Mg5NiZn4 (P4/mmm)

The starting structure is a guess, made by putting other elements into a known structure and scaling its cell.

Method
Structure relaxed by r2SCAN in the program VASP. Relaxed separately: the machine-learned potential PET-OMat-S.

Computing times, on virtual CPUs of a shared Intel Xeon server
Method | k-points | One run
r2SCAN (VASP) | 10×10×2 | 5.7 min on 2 CPUs
MS-PBEl (VASP) | 10×10×2 | 14 min on 1 CPU
PET-OMat-S | n/a | under 1 s on 1 CPU
One run is the wall time to compute the 10-atom cell from scratch, at fixed geometry with those k-points, plus any analysis of its bands, orbitals and charges, which differs between methods.

The properties listed below are for a state with no moment on Ni. The density of states is a broadened average over interpolated bands, and can be 20% or more from the value at the Fermi level itself.

Structure
Tetragonal, P4/mmm (No. 123), with a = 3.176 Å, c = 16.292 Å
Mg 1a (0, 0, 0), 2g (0, 0, 0.2067), 2g (0, 0, 0.4132)
Ni 1d (1/2, 1/2, 1/2)
Zn 2h (1/2, 1/2, 0.1029), 2h (1/2, 1/2, 0.3126)

Stability
At 0 K, PET-OMat-S finds it unstable, with imaginary vibration in a supercell of 40 atoms (down to 45i cm⁻¹).

Properties
Method | Formation energy (eV/atom) | Volume per atom (Å³) | Bulk modulus (GPa) | Density of states at E_F (states/eV per atom)
r2SCAN | −0.091 | 16.43 | n/a | 0.32
PET-OMat-S | −0.102 | 17.08 | 55 | n/a

It has no band gap in r2SCAN.